Relaxed structures from a DFT study of these cases:
- an O vacancy with added Cl near the interface of amorphous HfO2 on amorphous In2O3
- an O vacancy near the interface of amorphous HfO2 on amorphous In2O3

They can include metastable forms and reference structures, such as a clean host or a free molecule. Learned potentials proposed many of the starting structures, and made any amorphous part.

A periodic cell (ClHf40In52O157, charge +2, net moment 1 μB), relaxed in r2SCAN:
250
Lattice="11 0 0 0 11 0 0 0 26.2338" pbc="T T T"
O 10.878 9.488 0.013
Hf 7.717 8.153 0.203
Hf 5.6 5.462 0.323
O 9.524 7.142 0.252
O 5.842 9.461 0.256
O 10.994 4.582 0.427
In 1.822 5.696 0.532
O 3.914 6.436 0.527
In 9.833 0.232 0.616
O 1.067 0.815 0.575
O 7.725 0.882 0.743
O 2.722 3.674 0.993
O 2.798 9.647 1.122
In 5.723 0.327 1.385
In 0.769 2.902 1.413
In 4.333 8.273 1.416
O 3.776 1.255 1.59
O 6.527 7.187 1.662
O 8.665 9.332 1.668
O 9.914 1.98 1.883
In 10.717 8.297 1.885
In 7.924 2.82 2.031
O 5.576 4.576 2.095
O 1.499 7.205 2.076
In 2.127 0.12 2.45
O 6.089 1.993 2.656
In 4.181 3.04 2.695
O 1.003 4.709 2.924
O 8.218 4.629 3.133
O 0.199 10.149 3.073
O 5.606 10.113 3.215
O 1.374 1.914 3.295
In 7.461 9.095 3.308
O 4.267 7.424 3.392
In 6.44 5.907 3.451
In 10.14 5.296 3.609
O 9.998 7.414 3.727
In 2.357 6.375 3.769
In 10.303 1.371 3.896
O 8.257 1.879 4.069
O 3.498 4.448 4.186
In 6.338 0.872 4.537
O 7.116 7.521 4.524
O 2.68 10.481 4.493
O 4.328 1.91 4.655
In 1.564 3.552 4.669
O 10.413 3.366 4.786
In 4.224 8.966 4.846
In 0.787 9.511 5.024
O 7.852 10.319 4.95
O 2.241 7.975 5.281
In 8.249 3.543 5.394
O 6.371 4.919 5.387
O 1.268 5.532 5.577
In 8.93 7.469 5.633
O 10.722 0.411 5.687
O 9.199 5.438 5.68
In 4.776 3.603 5.823
In 3.171 0.798 6.111
O 6.679 2.314 6.197
O 5.095 10.608 6.187
O 1.845 2.513 6.455
O 10.346 8.822 6.469
O 4.614 7.793 6.645
In 9.002 10.514 6.623
In 10.744 4.86 6.982
In 2.597 6.646 6.988
In 6.01 6.201 7.089
O 4.159 5.082 7.249
O 7.536 7.754 7.191
In 0.322 1.519 7.522
O 4.198 2.214 7.53
O 9.67 3.016 7.454
O 1.86 10.829 7.57
In 5.978 1.176 7.784
In 5.786 9.185 7.805
O 7.426 10.642 8.058
O 1.534 4.957 8.157
O 10.065 6.385 8.29
O 10.126 10.991 8.397
In 2.944 3.55 8.527
O 7.249 5.025 8.559
O 1.681 7.629 8.577
In 0.34 9.18 8.562
O 4.68 10.719 9.038
In 8.243 7.04 9.074
O 6.009 7.62 9.219
In 8.74 3.406 9.321
O 1.492 2.113 9.355
In 2.643 0.274 9.531
O 6.598 2.169 9.537
In 0.657 6.03 9.711
O 9.505 8.732 9.777
In 6.028 4.193 10.048
O 10.422 4.327 10.048
In 8.651 10.707 9.979
O 4.045 4.261 10.177
O 1.324 9.932 10.387
O 9.358 1.699 10.613
In 5.548 0.717 10.794
O 6.722 9.963 10.817
In 5.35 8.367 11.047
In 0.362 2.848 11.081
O 7.743 3.987 11.237
O 8.347 6.674 11.194
O 3.584 1.111 11.251
O 3.488 7.4 11.274
O 1.658 4.711 11.506
O 0.456 7.134 11.462
Cl 6.098 6.104 11.882
In 9.672 8.232 11.904
In 1.903 8.645 11.893
In 3.571 5.396 11.958
O 8.96 10.247 12.12
In 8.178 2.301 12.323
O 6.534 1.095 12.54
O 1.015 1.829 12.788
In 3.116 2.225 12.952
O 10.072 3.942 12.953
In 0.397 5.583 13.012
O 4.454 3.777 13.069
In 8.306 5.231 13.139
O 5.682 8.78 13.111
O 0.202 9.056 13.312
In 7.119 10.221 13.295
O 3.079 9.15 13.51
O 9.618 6.857 13.557
In 10.227 10.837 13.683
O 9.294 1.66 13.977
O 7.229 3.449 14.041
O 4.079 6.14 14.181
O 1.544 4.124 14.28
O 3.683 1.081 14.569
Hf 0.143 2.748 14.601
O 6.998 5.867 14.677
Hf 4.472 8.199 14.735
O 8.822 9.413 14.711
Hf 5.428 4.369 14.813
O 0.915 6.583 14.79
In 2.255 10.53 14.801
O 0.518 0.633 15.136
O 6.941 0.415 15.157
Hf 10.514 8.031 15.234
Hf 7.963 2.284 15.62
O 9.644 3.72 15.642
Hf 2.506 5.577 15.582
O 6.217 8.43 15.7
O 1.233 8.962 15.744
O 3.618 3.89 15.901
O 3.901 9.845 16.034
Hf 4.939 0.696 16.188
O 5.927 2.703 16.191
O 9.3 6.607 16.345
O 3.37 7.291 16.344
Hf 7.168 6.881 16.452
Hf 8.104 10.164 16.545
O 9.172 0.918 16.563
O 0.889 2.529 16.582
O 5.662 5.444 16.701
O 10.084 9.482 16.948
Hf 9.388 4.79 17.323
Hf 0.115 0.826 17.421
O 1.79 5.12 17.391
Hf 2.273 8.597 17.422
O 8.021 3.279 17.488
O 6.243 10.761 17.463
O 3.675 1.235 17.605
Hf 2.577 3.171 17.657
O 7.834 8.438 17.729
O 1.556 10.487 17.895
Hf 6.231 4.071 18.005
O 0.671 7.542 18.108
O 7.645 5.673 18.24
O 4.405 3.493 18.549
O 10.632 4.5 18.782
Hf 9.939 8.666 18.837
O 8.471 10.447 18.805
O 1.51 1.741 18.931
O 10.095 1.601 19.041
Hf 6.566 9.724 19.133
O 3.206 9.109 19.201
Hf 2.946 0.213 19.393
Hf 1.223 5.876 19.383
O 5.849 7.884 19.365
O 2.142 3.944 19.643
O 3.153 6.337 19.565
O 9.045 7.243 19.896
O 4.982 10.786 19.906
Hf 0.249 2.975 20.146
O 6.134 4.515 20.078
Hf 7.144 6.445 20.233
O 10.5 9.95 20.253
Hf 8.945 0.641 20.435
Hf 4.101 3.707 20.531
Hf 4.039 7.723 20.518
O 7.212 1.831 20.599
O 0.497 7.471 20.625
O 3.669 1.746 20.786
O 7.198 10.263 21.057
O 0.296 4.949 21.181
O 1.933 10.787 21.197
O 9.589 2.521 21.345
O 8.444 5.16 21.272
O 5.483 6.699 21.51
Hf 5.639 0.813 21.556
Hf 0.856 9.135 21.738
Hf 7.465 3.519 21.834
Hf 9.903 6.559 21.839
O 1.1 2.503 21.991
O 3.204 4.752 21.985
O 7.809 7.608 22
O 2.782 8.1 22.037
O 5.381 2.883 22.149
O 9.326 0.151 22.377
O 10.019 8.551 22.636
O 4.258 10.945 22.724
Hf 2.472 1.085 22.828
Hf 8.057 9.581 22.883
Hf 1.322 4.467 23.025
O 6.469 4.812 23.187
O 0.663 6.487 23.199
Hf 10.233 1.811 23.294
Hf 6.49 6.827 23.389
O 6.785 0.349 23.506
O 8.21 2.798 23.517
Hf 4.45 4.413 23.615
O 6.171 8.856 23.635
O 0.809 0.618 23.809
O 3.004 2.836 23.815
O 1.166 9.059 23.819
O 9.225 6.295 23.888
O 10.759 3.682 24.011
O 4.567 6.45 23.964
Hf 2.634 7.327 23.998
O 2.502 5.243 24.517
Hf 5.029 10.315 24.528
Hf 10.483 7.886 24.678
O 8.592 9.028 24.8
O 3.135 0.432 24.866
O 3.54 8.919 24.909
O 9.357 1.138 25.023
Hf 7.433 1.789 25.101
In 9.409 4.779 25.347
O 6.9 6.562 25.421
O 4.998 3.875 25.498
O 5.489 1.127 25.586
O 1.296 7.395 25.603
Hf 1.795 10.078 25.573
In 3.55 2.241 25.873
O 7.835 3.621 26.199

A periodic cell (ClHf40In52O157, charge +2, net moment 1 μB), relaxed in r2SCAN:
250
Lattice="11 0 0 0 11 0 0 0 26.2338" pbc="T T T"
O 10.874 9.456 0.028
Hf 7.706 8.142 0.193
O 5.844 9.463 0.244
Hf 5.566 5.457 0.33
O 9.513 7.139 0.285
O 10.976 4.539 0.455
In 1.84 5.614 0.485
In 9.785 0.179 0.594
O 1.073 0.76 0.56
O 3.886 6.434 0.584
O 7.716 0.865 0.722
O 2.701 3.627 0.984
O 2.729 9.534 1.189
In 0.751 2.79 1.274
In 5.745 0.321 1.38
In 4.396 8.284 1.444
O 3.783 1.217 1.58
O 6.497 7.226 1.691
O 8.636 9.346 1.67
O 9.9 1.929 1.844
In 10.637 8.336 1.91
In 7.932 2.843 2.022
O 5.562 4.583 2.107
O 1.444 7.146 2.109
In 2.133 0.116 2.454
O 6.101 1.994 2.636
In 4.178 3.023 2.688
O 1.066 5.021 2.883
O 8.244 4.714 2.979
O 0.208 10.158 3.078
O 1.393 2 3.213
O 5.609 10.103 3.196
In 7.459 9.078 3.336
O 4.257 7.477 3.43
In 6.498 5.894 3.453
In 10.113 5.349 3.585
O 9.969 7.46 3.74
In 10.307 1.398 3.858
In 2.447 6.423 3.881
O 8.27 1.968 4.073
O 3.499 4.455 4.177
In 6.348 0.899 4.527
O 2.675 10.52 4.482
O 4.335 1.937 4.63
O 10.462 3.429 4.603
In 1.572 3.604 4.645
O 7.136 7.51 4.565
In 4.242 9.016 4.891
O 7.875 10.379 4.907
In 0.796 9.565 5.06
O 2.252 8.024 5.33
O 6.421 4.908 5.384
In 8.298 3.526 5.5
O 1.302 5.547 5.607
O 10.708 0.456 5.652
O 9.25 5.43 5.664
In 8.944 7.46 5.71
In 4.802 3.621 5.819
In 3.174 0.833 6.099
O 6.681 2.3 6.201
O 5.1 10.632 6.157
O 1.817 2.547 6.427
O 10.341 8.863 6.461
In 8.987 10.543 6.615
O 4.636 7.818 6.673
In 10.771 4.903 7.043
In 6.038 6.21 7.105
In 2.632 6.683 7.054
O 4.187 5.101 7.237
O 9.63 3.036 7.335
O 7.557 7.745 7.259
In 0.323 1.526 7.507
O 4.189 2.239 7.483
O 1.853 10.842 7.517
In 5.948 1.159 7.769
In 5.802 9.165 7.888
O 7.412 10.638 8.045
O 1.576 5.015 8.178
O 10.073 6.454 8.274
O 10.108 0.04 8.367
In 2.915 3.535 8.506
O 7.25 4.986 8.52
O 1.678 7.664 8.604
In 0.293 9.177 8.573
O 4.664 10.742 8.981
In 8.249 7.006 9.189
O 5.981 7.538 9.241
O 1.484 2.095 9.333
In 8.695 3.356 9.27
In 2.624 0.253 9.507
O 6.577 2.153 9.51
In 0.631 6.045 9.737
O 9.507 8.785 9.738
O 10.451 4.249 9.831
In 5.993 4.19 10.004
In 8.636 10.71 9.983
O 4.004 4.166 10.168
O 1.302 9.942 10.381
O 9.33 1.698 10.602
In 5.543 0.674 10.777
O 6.684 9.91 10.765
In 0.309 2.863 11.065
In 5.405 8.241 11.113
O 7.737 3.993 11.155
O 8.42 6.728 11.241
O 3.575 1.024 11.25
O 3.472 7.378 11.277
O 1.57 4.698 11.476
O 0.491 7.144 11.484
In 3.485 5.343 11.918
Cl 5.903 5.921 11.93
In 9.684 8.225 11.88
In 1.926 8.658 11.886
O 8.941 10.238 12.114
In 8.16 2.359 12.325
O 6.557 1.074 12.499
O 0.983 1.833 12.773
In 3.094 2.149 12.928
O 10.025 3.958 12.875
In 8.27 5.376 12.953
In 0.362 5.594 13.04
O 4.339 3.747 13.101
O 5.725 8.726 13.142
O 0.23 9.094 13.307
In 7.123 10.212 13.298
O 3.104 9.134 13.522
O 9.656 6.883 13.612
In 10.226 10.856 13.647
O 9.278 1.671 13.966
O 7.185 3.456 14.014
O 4.084 6.132 14.242
O 1.49 4.148 14.297
O 3.664 1.05 14.572
Hf 0.123 2.747 14.599
O 7.035 5.887 14.635
O 8.826 9.427 14.725
Hf 5.414 4.383 14.772
O 0.954 6.62 14.784
Hf 4.474 8.182 14.762
In 2.238 10.499 14.801
O 6.922 0.419 15.149
O 0.509 0.631 15.13
Hf 10.517 8.031 15.215
Hf 7.941 2.307 15.592
O 9.633 3.73 15.628
Hf 2.505 5.58 15.592
O 6.218 8.432 15.731
O 1.225 8.959 15.771
O 3.596 3.881 15.915
O 3.892 9.836 16.055
Hf 4.926 0.692 16.183
O 5.912 2.708 16.188
O 9.336 6.624 16.378
Hf 7.192 6.872 16.411
O 3.369 7.287 16.385
Hf 8.098 10.184 16.54
O 9.149 0.943 16.556
O 0.868 2.521 16.584
O 5.678 5.445 16.662
O 10.098 9.559 16.975
Hf 9.394 4.786 17.318
Hf 0.095 0.797 17.404
O 1.775 5.123 17.41
Hf 2.268 8.594 17.439
O 8.013 3.288 17.474
O 6.233 10.754 17.46
O 3.675 1.238 17.614
Hf 2.565 3.165 17.645
O 7.857 8.439 17.733
O 1.567 10.489 17.902
Hf 6.218 4.072 17.974
O 7.638 5.675 18.227
O 0.663 7.551 18.151
O 4.392 3.507 18.548
O 10.62 4.485 18.799
Hf 9.908 8.661 18.812
O 8.446 10.456 18.814
O 1.503 1.731 18.934
O 10.091 1.576 19.043
Hf 6.554 9.718 19.126
O 3.202 9.092 19.231
Hf 2.938 0.21 19.384
Hf 1.218 5.863 19.392
O 5.852 7.874 19.388
O 3.157 6.303 19.605
O 2.131 3.931 19.656
O 9.067 7.208 19.902
O 4.978 10.793 19.896
Hf 0.244 2.955 20.137
O 6.141 4.501 20.071
Hf 7.152 6.427 20.215
O 10.482 9.911 20.26
Hf 8.94 0.625 20.435
Hf 4.091 3.71 20.523
Hf 4.042 7.704 20.536
O 7.21 1.813 20.609
O 0.526 7.436 20.682
O 3.664 1.745 20.792
O 7.18 10.244 21.065
O 0.287 4.928 21.202
O 1.927 10.772 21.201
O 9.588 2.504 21.345
O 8.435 5.15 21.292
Hf 5.628 0.805 21.543
O 5.492 6.665 21.527
Hf 0.849 9.12 21.745
Hf 7.461 3.505 21.831
Hf 9.904 6.545 21.843
O 1.093 2.484 22.001
O 3.198 4.736 22.009
O 7.816 7.598 22.004
O 2.796 8.082 22.07
O 5.38 2.877 22.151
O 9.324 0.129 22.379
O 10.023 8.53 22.659
O 4.259 10.928 22.725
Hf 2.467 1.06 22.823
Hf 8.054 9.56 22.88
Hf 1.317 4.444 23.026
O 6.478 4.779 23.222
O 0.648 6.452 23.245
Hf 10.239 1.787 23.28
Hf 6.504 6.795 23.386
O 6.787 0.322 23.515
O 8.221 2.781 23.511
Hf 4.459 4.383 23.616
O 6.176 8.824 23.652
O 0.807 0.582 23.799
O 3.015 2.801 23.825
O 1.167 9.018 23.844
O 9.203 6.277 23.911
O 10.772 3.647 24.039
O 4.574 6.417 23.993
Hf 2.642 7.3 24.012
O 2.498 5.211 24.538
Hf 5.033 10.294 24.521
Hf 10.483 7.851 24.694
O 8.597 9.018 24.811
O 3.13 0.383 24.882
O 3.546 8.884 24.939
O 9.364 1.121 25.017
Hf 7.434 1.764 25.081
In 9.397 4.734 25.336
O 6.883 6.55 25.447
O 4.978 3.867 25.52
O 5.485 1.116 25.573
O 1.3 7.362 25.644
Hf 1.803 10.021 25.588
In 3.571 2.203 25.861
O 7.829 3.591 26.184

A periodic cell (ClHf40In52O157, net moment 1 μB), relaxed in r2SCAN:
250
Lattice="11 0 0 0 11 0 0 0 26.2338" pbc="T T T"
O 10.885 9.483 0.006
O 9.528 7.131 0.236
Hf 7.714 8.164 0.202
O 5.868 9.472 0.219
Hf 5.554 5.497 0.318
O 0.021 4.582 0.397
O 3.889 6.489 0.543
In 9.857 0.235 0.614
O 1.085 0.812 0.565
In 1.817 5.72 0.577
O 7.748 0.866 0.735
O 2.734 3.683 0.987
O 2.823 9.646 1.119
In 5.745 0.333 1.372
In 0.781 2.914 1.415
In 4.381 8.305 1.488
O 3.789 1.255 1.579
O 6.495 7.23 1.674
O 8.665 9.305 1.676
O 9.923 1.987 1.867
In 10.697 8.303 1.908
In 7.94 2.848 2.026
O 5.569 4.601 2.081
O 1.48 7.227 2.105
In 2.139 0.12 2.45
O 6.102 2.008 2.628
In 4.189 3.046 2.689
O 1.01 4.722 2.906
O 8.269 4.724 2.949
O 0.186 10.171 3.049
O 5.607 10.089 3.159
O 1.384 1.919 3.28
In 7.462 9.072 3.333
In 6.508 5.88 3.446
O 4.247 7.434 3.433
In 10.143 5.305 3.623
In 2.349 6.388 3.799
O 10.011 7.438 3.774
In 10.296 1.374 3.882
O 8.251 1.942 4.063
O 3.501 4.438 4.185
In 6.335 0.88 4.521
O 2.66 10.474 4.482
O 4.334 1.891 4.633
O 7.133 7.497 4.555
In 1.568 3.555 4.661
O 10.426 3.361 4.757
In 4.202 8.954 4.899
O 7.851 10.364 4.917
In 0.757 9.505 5.01
O 2.221 7.982 5.314
O 6.41 4.864 5.368
In 8.29 3.477 5.527
O 1.263 5.527 5.575
O 10.704 0.413 5.669
O 9.198 5.409 5.657
In 8.939 7.442 5.713
In 4.788 3.581 5.817
In 3.164 0.781 6.106
O 6.673 2.257 6.221
O 5.068 10.568 6.186
O 1.835 2.518 6.455
O 10.332 8.846 6.476
In 8.973 10.518 6.624
O 4.603 7.76 6.685
In 10.742 4.861 6.997
In 2.599 6.649 7.02
In 6.026 6.168 7.074
O 4.162 5.055 7.236
O 7.521 7.724 7.245
O 9.613 3.009 7.395
In 0.31 1.513 7.504
O 4.184 2.189 7.504
O 1.844 10.825 7.575
In 5.944 1.128 7.805
In 5.768 9.135 7.875
O 7.4 10.601 8.065
O 1.533 4.989 8.164
O 10.028 6.414 8.232
O 10.092 0.042 8.383
In 2.905 3.524 8.479
O 7.23 4.976 8.524
O 1.661 7.65 8.592
In 0.325 9.213 8.558
O 4.663 10.712 9.055
In 8.229 7.008 9.174
O 1.469 2.1 9.347
In 8.69 3.36 9.296
O 5.993 7.559 9.274
In 2.629 0.27 9.547
O 6.572 2.127 9.552
In 0.583 6.065 9.688
O 9.528 8.769 9.726
O 10.406 4.301 9.911
In 5.98 4.169 9.998
In 8.627 10.699 9.974
O 3.99 4.17 10.151
O 1.289 9.961 10.429
O 9.349 1.696 10.643
In 5.534 0.669 10.84
O 6.723 9.923 10.842
In 0.306 2.866 11.043
In 5.428 8.262 11.141
O 7.72 3.99 11.177
O 8.415 6.737 11.234
O 3.559 1.059 11.304
O 3.493 7.379 11.296
O 1.584 4.633 11.512
O 0.517 7.117 11.476
In 3.487 5.336 11.887
Cl 5.901 5.92 11.931
In 9.709 8.216 11.855
In 1.945 8.642 11.889
O 9.007 10.243 12.103
In 8.153 2.361 12.346
O 6.575 1.057 12.552
O 0.902 1.741 12.755
O 10.02 3.951 12.911
In 8.275 5.387 12.937
In 3.048 2.189 12.976
In 0.37 5.569 13.025
O 4.345 3.753 13.107
O 5.749 8.737 13.179
In 10.488 0.037 13.316
O 0.24 9.114 13.296
In 7.211 10.193 13.319
O 3.107 9.147 13.534
O 9.675 6.886 13.589
O 9.28 1.64 13.975
O 7.187 3.465 14.033
O 1.515 4.072 14.279
O 4.094 6.133 14.253
O 3.646 1.068 14.597
Hf 0.092 2.743 14.638
O 7.05 5.907 14.624
Hf 5.419 4.397 14.77
O 0.955 6.597 14.757
Hf 4.477 8.178 14.761
O 8.775 9.339 14.759
In 2.244 10.495 14.84
O 0.504 0.622 15.115
O 6.932 0.427 15.169
Hf 10.5 8.074 15.169
Hf 7.937 2.301 15.597
O 9.633 3.739 15.644
Hf 2.501 5.58 15.584
O 6.177 8.42 15.783
O 1.229 8.93 15.77
O 3.604 3.889 15.918
O 3.895 9.837 16.069
Hf 4.937 0.693 16.185
O 5.913 2.709 16.197
O 9.362 6.635 16.37
Hf 7.213 6.889 16.398
O 3.361 7.275 16.39
Hf 8.126 10.196 16.529
O 9.152 0.968 16.576
O 0.863 2.512 16.596
O 5.696 5.455 16.651
O 10.129 9.611 16.984
Hf 9.397 4.807 17.326
Hf 0.091 0.778 17.404
O 1.765 5.118 17.397
Hf 2.272 8.585 17.446
O 8.014 3.301 17.477
O 6.242 10.757 17.46
O 3.694 1.248 17.62
Hf 2.569 3.166 17.645
O 7.889 8.452 17.725
O 1.598 10.494 17.879
Hf 6.222 4.085 17.969
O 7.645 5.692 18.219
O 0.665 7.556 18.16
O 4.395 3.525 18.542
O 10.622 4.491 18.801
Hf 9.914 8.67 18.805
O 8.455 10.464 18.818
O 1.515 1.728 18.938
O 10.107 1.577 19.046
Hf 6.567 9.725 19.119
O 3.207 9.098 19.234
Hf 2.951 0.213 19.384
Hf 1.221 5.868 19.397
O 5.863 7.88 19.373
O 2.139 3.937 19.646
O 3.159 6.322 19.581
O 9.078 7.215 19.891
O 4.989 10.792 19.897
Hf 0.258 2.959 20.138
O 6.149 4.511 20.062
Hf 7.161 6.438 20.215
O 10.499 9.919 20.245
Hf 8.946 0.639 20.435
Hf 4.104 3.71 20.522
Hf 4.053 7.705 20.532
O 7.217 1.825 20.596
O 0.537 7.438 20.683
O 3.675 1.749 20.783
O 7.192 10.258 21.057
O 0.302 4.937 21.194
O 1.937 10.784 21.199
O 9.595 2.518 21.337
O 8.446 5.157 21.278
Hf 5.642 0.808 21.549
O 5.505 6.677 21.519
Hf 0.864 9.128 21.738
Hf 7.468 3.512 21.825
Hf 9.91 6.554 21.842
O 1.103 2.496 21.995
O 3.209 4.748 21.986
O 7.822 7.614 21.981
O 5.388 2.883 22.141
O 2.805 8.082 22.056
O 9.337 0.142 22.371
O 10.029 8.548 22.641
O 4.266 10.94 22.717
Hf 2.479 1.078 22.827
Hf 8.059 9.576 22.876
Hf 1.324 4.462 23.035
O 6.485 4.793 23.199
O 0.637 6.465 23.243
Hf 10.241 1.807 23.285
Hf 6.539 6.805 23.392
O 6.792 0.328 23.5
O 8.211 2.761 23.492
Hf 4.46 4.411 23.613
O 6.18 8.835 23.625
O 0.816 0.611 23.803
O 3.01 2.832 23.816
O 1.178 9.049 23.818
O 9.179 6.302 23.878
O 10.748 3.681 24.004
O 4.603 6.439 23.99
Hf 2.655 7.321 24.014
O 2.52 5.243 24.509
Hf 5.047 10.306 24.524
Hf 10.491 7.884 24.682
O 8.594 9.026 24.796
O 3.145 0.423 24.863
O 3.555 8.918 24.896
O 9.377 1.125 25.013
Hf 7.453 1.78 25.101
In 9.411 4.801 25.357
O 6.906 6.555 25.442
O 4.992 3.889 25.504
O 5.502 1.134 25.572
O 1.312 7.405 25.611
Hf 1.813 10.063 25.582
In 3.557 2.237 25.873
O 7.865 3.59 26.166

A periodic cell (ClHf40In52O157, charge +1), relaxed in r2SCAN:
250
Lattice="11 0 0 0 11 0 0 0 26.2338" pbc="T T T"
O 10.883 9.485 0.017
O 9.524 7.139 0.246
Hf 7.717 8.163 0.202
O 5.854 9.467 0.241
Hf 5.575 5.474 0.325
O 0.007 4.583 0.416
O 3.903 6.462 0.547
In 9.845 0.234 0.605
O 1.081 0.812 0.573
In 1.818 5.712 0.557
O 7.737 0.876 0.738
O 2.73 3.679 0.994
O 2.816 9.642 1.125
In 5.738 0.33 1.38
In 0.778 2.909 1.417
In 4.367 8.289 1.458
O 3.786 1.254 1.587
O 6.521 7.222 1.689
O 8.666 9.322 1.676
O 9.924 1.978 1.87
In 10.7 8.304 1.906
In 7.938 2.826 2.029
O 5.574 4.593 2.096
O 1.478 7.216 2.1
In 2.137 0.117 2.45
O 6.097 2.002 2.643
In 4.184 3.043 2.693
O 1.011 4.717 2.915
O 8.251 4.663 3.052
O 0.199 10.157 3.076
O 5.622 10.099 3.188
O 1.387 1.915 3.29
In 7.468 9.058 3.325
O 4.249 7.439 3.418
In 6.497 5.883 3.456
In 10.148 5.301 3.624
O 9.971 7.423 3.748
In 2.354 6.384 3.789
In 10.306 1.357 3.88
O 8.261 1.892 4.061
O 3.499 4.445 4.189
In 6.343 0.863 4.521
O 2.68 10.474 4.484
O 4.332 1.904 4.637
O 7.114 7.501 4.567
O 10.42 3.352 4.75
In 1.562 3.557 4.667
In 4.224 8.958 4.883
O 7.86 10.324 4.935
In 0.788 9.517 5.036
O 2.237 7.977 5.308
O 6.404 4.883 5.383
In 8.29 3.49 5.466
O 1.255 5.53 5.577
O 10.713 0.409 5.674
O 9.211 5.414 5.675
In 8.932 7.444 5.696
In 4.791 3.594 5.814
In 3.173 0.794 6.097
O 6.682 2.273 6.194
O 5.093 10.587 6.17
O 1.834 2.52 6.459
O 10.343 8.828 6.469
In 8.99 10.509 6.625
O 4.621 7.779 6.673
In 10.74 4.861 7.018
In 2.601 6.641 7.011
In 6.03 6.183 7.087
O 4.168 5.069 7.238
O 7.544 7.726 7.253
O 9.617 3 7.387
In 0.314 1.508 7.508
O 4.195 2.204 7.493
O 1.857 10.819 7.537
In 5.957 1.136 7.767
In 5.793 9.144 7.862
O 7.414 10.615 8.06
O 1.543 4.977 8.158
O 10.049 6.407 8.274
O 10.111 0.018 8.38
In 2.906 3.514 8.484
O 7.23 4.982 8.526
O 1.669 7.628 8.584
In 0.311 9.168 8.564
O 4.674 10.718 9.002
In 8.239 6.996 9.184
O 1.48 2.079 9.342
In 8.694 3.352 9.286
O 5.987 7.553 9.251
In 2.633 0.244 9.511
O 6.576 2.139 9.511
In 0.616 6.028 9.717
O 9.515 8.767 9.736
O 10.434 4.252 9.891
In 5.981 4.172 9.997
In 8.643 10.696 9.985
O 3.991 4.148 10.16
O 1.313 9.925 10.381
O 9.332 1.686 10.617
In 5.545 0.674 10.781
O 6.698 9.915 10.813
In 0.316 2.84 11.063
In 5.407 8.245 11.117
O 7.723 3.985 11.159
O 8.411 6.726 11.244
O 3.576 1.019 11.258
O 3.476 7.375 11.282
O 1.575 4.677 11.485
O 0.496 7.127 11.475
In 3.484 5.336 11.901
Cl 5.898 5.914 11.923
In 9.691 8.214 11.871
In 1.925 8.645 11.889
O 8.955 10.23 12.117
In 8.163 2.358 12.33
O 6.551 1.085 12.509
O 0.981 1.824 12.78
In 3.092 2.153 12.929
O 10.017 3.954 12.895
In 8.268 5.376 12.953
In 0.362 5.582 13.03
O 4.338 3.749 13.102
O 5.729 8.718 13.15
O 0.234 9.086 13.305
In 7.124 10.213 13.283
O 3.107 9.136 13.522
O 9.66 6.88 13.609
In 10.231 10.851 13.649
O 9.276 1.665 13.971
O 7.187 3.463 14.018
O 4.091 6.133 14.246
O 1.487 4.143 14.301
O 3.664 1.052 14.572
Hf 0.118 2.745 14.603
O 7.037 5.896 14.634
O 8.834 9.422 14.73
Hf 5.413 4.39 14.772
O 0.962 6.622 14.766
Hf 4.474 8.181 14.763
In 2.239 10.501 14.801
O 6.925 0.418 15.146
O 0.509 0.629 15.132
Hf 10.522 8.026 15.21
Hf 7.938 2.308 15.594
O 9.631 3.728 15.635
Hf 2.505 5.581 15.588
O 6.212 8.434 15.738
O 1.226 8.959 15.768
O 3.599 3.885 15.913
O 3.89 9.839 16.057
Hf 4.927 0.696 16.182
O 5.911 2.709 16.187
O 9.341 6.624 16.372
Hf 7.196 6.879 16.412
O 3.367 7.288 16.385
Hf 8.104 10.19 16.541
O 9.148 0.952 16.558
O 0.869 2.519 16.584
O 5.68 5.45 16.66
O 10.108 9.582 16.983
Hf 9.391 4.79 17.319
Hf 0.093 0.798 17.41
O 1.769 5.125 17.401
Hf 2.274 8.602 17.439
O 8.008 3.291 17.476
O 6.235 10.762 17.458
O 3.676 1.245 17.611
Hf 2.563 3.17 17.646
O 7.868 8.448 17.723
O 1.573 10.497 17.899
Hf 6.217 4.08 17.976
O 0.663 7.557 18.136
O 7.639 5.682 18.222
O 4.392 3.513 18.544
O 10.619 4.495 18.794
Hf 9.92 8.672 18.817
O 8.445 10.467 18.813
O 1.504 1.739 18.935
O 10.092 1.591 19.042
Hf 6.556 9.731 19.127
O 3.207 9.107 19.226
Hf 2.942 0.221 19.389
Hf 1.217 5.874 19.389
O 5.853 7.887 19.372
O 2.133 3.943 19.648
O 3.153 6.327 19.581
O 9.06 7.226 19.894
O 4.982 10.805 19.897
Hf 0.247 2.969 20.141
O 6.137 4.516 20.065
Hf 7.15 6.442 20.216
O 10.488 9.936 20.251
Hf 8.939 0.644 20.435
Hf 4.095 3.717 20.524
Hf 4.043 7.713 20.529
O 7.209 1.832 20.601
O 0.515 7.457 20.659
O 3.664 1.755 20.789
O 7.184 10.263 21.061
O 0.292 4.947 21.191
O 1.928 10.79 21.2
O 9.586 2.523 21.34
O 8.436 5.163 21.281
O 5.495 6.686 21.517
Hf 5.633 0.817 21.551
Hf 0.854 9.136 21.738
Hf 7.46 3.52 21.831
Hf 9.901 6.561 21.84
O 1.094 2.503 21.997
O 3.2 4.754 21.991
O 7.813 7.617 21.991
O 2.79 8.093 22.05
O 5.379 2.89 22.146
O 9.325 0.15 22.374
O 10.021 8.553 22.642
O 4.259 10.944 22.721
Hf 2.47 1.084 22.829
Hf 8.054 9.581 22.88
Hf 1.317 4.468 23.032
O 6.474 4.801 23.204
O 0.642 6.478 23.229
Hf 10.234 1.813 23.286
Hf 6.516 6.815 23.39
O 6.785 0.341 23.508
O 8.207 2.783 23.505
Hf 4.45 4.414 23.616
O 6.176 8.845 23.637
O 0.807 0.617 23.807
O 3.004 2.834 23.82
O 1.169 9.056 23.821
O 9.192 6.303 23.887
O 10.748 3.684 24.01
O 4.582 6.446 23.978
Hf 2.643 7.325 24.006
O 2.506 5.245 24.518
Hf 5.037 10.312 24.526
Hf 10.486 7.886 24.681
O 8.595 9.035 24.802
O 3.137 0.425 24.866
O 3.548 8.917 24.904
O 9.364 1.137 25.016
Hf 7.44 1.787 25.099
In 9.408 4.791 25.353
O 6.893 6.566 25.441
O 4.99 3.883 25.506
O 5.493 1.132 25.582
O 1.306 7.407 25.612
Hf 1.807 10.064 25.582
In 3.55 2.236 25.875
O 7.847 3.609 26.186
